Relaxed structures: P6/mmm ThNi2(10-10) on Pmmn RuB2(110)

3 cells of ThNi2(10-10) on 2 of RuB2(110), with [1-210] along [001]; the film is strained by −0.7% and −3.2% in the plane and +2.6% along its normal. The learned potential PET-MAD placed the film on the substrate, for up to three pairs of terminations. DFT then relaxed up to 6 Å on each side of the interface, with the rest of the substrate held and the rest of the film rigid, and the same atoms of each slab alone.

The interface (40 B, 24 Ni, 20 Ru and 12 Th atoms), relaxed in r2SCAN+rVV10:
96
Lattice="4.0377 0 0 0 10.9105 0 0 0 38.4" pbc="T T F"
B 2.603 1.454 7.068
B 1.439 4.181 7.067
B 2.603 6.909 7.068
B 1.439 9.636 7.067
Ru 0.62 0.614 7.46
Ru 3.424 3.344 7.46
Ru 0.62 6.069 7.46
Ru 3.424 8.799 7.46
B 1.445 2.57 7.73
B 2.6 5.298 7.725
B 1.445 8.025 7.73
B 2.6 10.753 7.725
B 1.463 0.214 9.354
B 2.577 2.943 9.354
B 1.463 5.67 9.354
B 2.577 8.398 9.354
Ru 0.616 2.172 9.867
Ru 3.424 4.9 9.867
Ru 0.616 7.628 9.867
Ru 3.424 10.355 9.867
B 2.571 1.389 10.307
B 1.47 4.117 10.307
B 2.571 6.844 10.307
B 1.47 9.572 10.307
B 1.463 1.726 11.785
B 2.575 4.454 11.785
B 1.463 7.182 11.785
B 2.575 9.909 11.785
Ru 3.42 0.954 12.26
Ru 0.618 3.682 12.26
Ru 3.42 6.41 12.26
Ru 0.618 9.137 12.26
B 1.463 0.182 12.736
B 2.575 2.91 12.736
B 1.463 5.637 12.736
B 2.575 8.365 12.736
B 2.563 0.527 14.227
B 1.474 3.249 14.216
B 2.567 5.98 14.207
B 1.469 8.727 14.216
Ru 3.435 2.465 14.672
Ru 0.608 5.196 14.677
Ru 3.427 7.939 14.664
Ru 0.604 10.661 14.706
B 1.472 1.703 15.201
B 2.575 4.428 15.173
B 1.462 7.163 15.15
B 2.563 9.897 15.211
B 2.555 7.551 16.61
B 2.559 2.076 16.656
B 1.46 4.782 16.698
B 1.438 10.27 16.777
Ru 0.596 1.336 17.116
Ru 3.461 4.086 17.087
Ru 0.602 6.724 17.063
Ru 3.425 9.493 17.101
B 2.605 5.919 17.512
B 1.399 8.632 17.623
B 1.418 3.301 17.687
B 2.549 0.394 17.799
Ni 2.637 2.15 18.679
Ni 2.696 7.484 18.654
Ni 1.643 9.813 19.169
Ni 3.788 0.135 19.411
Ni 0.565 2.997 19.526
Ni 0.692 7.219 19.751
Th 2.529 4.962 20.231
Th 2.37 1.435 21.195
Th 2.825 8.567 21.204
Ni 0.608 10.423 21.672
Ni 0.44 3.505 21.915
Ni 0.585 6.425 21.974
Ni 2.498 3.383 23.256
Ni 2.597 6.51 23.265
Ni 2.593 10.395 23.27
Th 0.568 1.29 24.473
Th 0.568 4.926 24.473
Th 0.568 8.563 24.473
Ni 2.588 3.106 25.663
Ni 2.588 6.743 25.663
Ni 2.588 10.38 25.663
Ni 0.57 3.104 26.886
Ni 0.57 6.74 26.886
Ni 0.57 10.377 26.886
Th 2.592 1.288 28.01
Th 2.592 4.925 28.01
Th 2.592 8.562 28.01
Ni 0.582 3.109 29.275
Ni 0.582 6.746 29.275
Ni 0.582 10.383 29.275
Ni 2.599 3.101 30.711
Ni 2.599 6.738 30.711
Ni 2.599 10.375 30.711
Th 0.583 1.292 31.378
Th 0.583 4.929 31.378
Th 0.583 8.566 31.378

The strained slab of P6/mmm ThNi2(10-10) alone (24 Ni and 12 Th atoms), relaxed in r2SCAN+rVV10:
36
Lattice="4.0377 0 0 0 10.9105 0 0 0 25.6" pbc="T T F"
Ni 1.679 1.327 6.556
Ni 3.462 8.581 6.557
Ni 3.642 0.125 7.133
Ni 1.5 9.789 7.132
Ni 3.857 2.643 7.293
Ni 1.288 7.271 7.294
Th 2.576 4.966 7.827
Th 2.216 1.491 8.974
Th 2.929 8.438 8.976
Ni 0.457 3.679 9.452
Ni 0.648 6.247 9.456
Ni 0.554 10.419 9.459
Ni 2.512 3.53 10.889
Ni 2.631 6.404 10.891
Ni 2.572 10.422 10.984
Th 0.555 1.331 12.144
Th 0.555 4.968 12.144
Th 0.555 8.605 12.144
Ni 2.575 3.148 13.333
Ni 2.575 6.784 13.333
Ni 2.575 10.421 13.333
Ni 0.556 3.145 14.556
Ni 0.556 6.782 14.556
Ni 0.556 10.419 14.556
Th 2.578 1.329 15.681
Th 2.578 4.966 15.681
Th 2.578 8.603 15.681
Ni 0.568 3.151 16.946
Ni 0.568 6.787 16.946
Ni 0.568 10.424 16.946
Ni 2.586 3.142 18.381
Ni 2.586 6.779 18.381
Ni 2.586 10.416 18.381
Th 0.569 1.333 19.049
Th 0.569 4.97 19.049
Th 0.569 8.607 19.049

The interface (40 B, 24 Ni, 20 Ru and 12 Th atoms), relaxed in r2SCAN+rVV10:
96
Lattice="4.0377 0 0 0 10.9105 0 0 0 38.4" pbc="T T F"
B 2.603 1.454 6.757
B 1.439 4.181 6.757
B 2.603 6.909 6.757
B 1.439 9.636 6.757
Ru 0.62 0.614 7.149
Ru 3.424 3.344 7.149
Ru 0.62 6.069 7.149
Ru 3.424 8.799 7.149
B 1.445 2.57 7.419
B 2.6 5.298 7.414
B 1.445 8.025 7.419
B 2.6 10.753 7.414
B 1.463 0.214 9.043
B 2.577 2.943 9.043
B 1.463 5.67 9.043
B 2.577 8.398 9.043
Ru 0.616 2.172 9.556
Ru 3.424 4.9 9.557
Ru 0.616 7.628 9.556
Ru 3.424 10.355 9.557
B 2.571 1.389 9.997
B 1.47 4.117 9.996
B 2.571 6.844 9.997
B 1.47 9.572 9.996
B 1.463 1.726 11.474
B 2.575 4.454 11.474
B 1.463 7.182 11.474
B 2.575 9.909 11.474
Ru 3.42 0.954 11.949
Ru 0.618 3.682 11.949
Ru 3.42 6.41 11.949
Ru 0.618 9.137 11.949
B 1.463 0.182 12.425
B 2.575 2.91 12.425
B 1.463 5.637 12.425
B 2.575 8.365 12.425
B 2.558 0.538 13.918
B 1.463 3.254 13.909
B 2.565 5.988 13.903
B 1.476 8.724 13.905
Ru 0.603 5.201 14.347
Ru 3.419 2.474 14.385
Ru 3.438 7.936 14.361
Ru 0.597 10.661 14.357
B 1.476 7.17 14.843
B 1.453 1.712 14.893
B 2.561 4.434 14.861
B 2.559 9.897 14.875
B 1.468 4.782 16.363
B 2.594 7.552 16.412
B 1.462 10.26 16.393
B 2.527 2.082 16.471
Ru 0.629 6.775 16.747
Ru 0.525 1.299 16.766
Ru 3.449 4.043 16.762
Ru 3.451 9.511 16.769
B 2.625 5.963 17.19
B 1.443 8.629 17.331
B 2.554 0.506 17.372
B 1.427 3.227 17.409
Ni 1.497 4.958 18.479
Ni 1.504 10.137 18.538
Ni 1.818 1.801 18.859
Th 3.307 7.515 19.451
Th 3.602 3.794 20.021
Th 3.659 0.157 20.194
Ni 1.447 5.743 20.841
Ni 1.48 9.099 20.842
Ni 1.676 2.042 21.224
Ni 3.48 5.783 22.227
Ni 3.512 9.116 22.275
Ni 3.702 2.062 22.425
Th 1.51 7.468 23.38
Th 1.586 3.924 23.517
Th 1.597 0.149 23.561
Ni 3.588 2.033 24.699
Ni 3.588 5.67 24.699
Ni 3.588 9.307 24.699
Ni 1.571 2.035 25.934
Ni 1.571 5.672 25.934
Ni 1.571 9.309 25.934
Th 3.563 0.216 27.083
Th 3.563 3.853 27.083
Th 3.563 7.489 27.083
Ni 1.514 2.03 28.3
Ni 1.514 5.666 28.3
Ni 1.514 9.303 28.3
Ni 3.53 2.028 29.503
Ni 3.53 5.665 29.503
Ni 3.53 9.302 29.503
Th 1.381 0.206 30.677
Th 1.381 3.842 30.677
Th 1.381 7.479 30.677
Ni 3.192 2.006 31.771
Ni 3.192 5.643 31.771
Ni 3.192 9.28 31.771

The strained slab of P6/mmm ThNi2(10-10) alone (24 Ni and 12 Th atoms), relaxed in r2SCAN+rVV10:
36
Lattice="4.0377 0 0 0 10.9105 0 0 0 25.92" pbc="T T F"
Ni 1.103 2.065 6.449
Ni 1.102 5.707 6.449
Ni 1.103 9.345 6.449
Th 3.378 0.254 7.536
Th 3.379 3.89 7.534
Th 3.378 7.528 7.534
Ni 1.532 2.076 8.716
Ni 1.532 5.711 8.715
Ni 1.531 9.347 8.716
Ni 3.549 2.077 9.957
Ni 3.549 5.713 9.957
Ni 3.548 9.35 9.957
Th 1.58 0.26 11.118
Th 1.581 3.897 11.118
Th 1.58 7.534 11.118
Ni 3.638 2.08 12.347
Ni 3.638 5.717 12.347
Ni 3.638 9.354 12.347
Ni 1.621 2.083 13.582
Ni 1.621 5.719 13.582
Ni 1.621 9.356 13.582
Th 3.612 0.263 14.731
Th 3.612 3.9 14.731
Th 3.612 7.537 14.731
Ni 1.564 2.077 15.948
Ni 1.564 5.713 15.948
Ni 1.564 9.35 15.948
Ni 3.579 2.075 17.151
Ni 3.579 5.712 17.151
Ni 3.579 9.349 17.151
Th 1.431 0.253 18.325
Th 1.431 3.89 18.325
Th 1.431 7.526 18.325
Ni 3.241 2.053 19.419
Ni 3.241 5.69 19.419
Ni 3.241 9.327 19.419
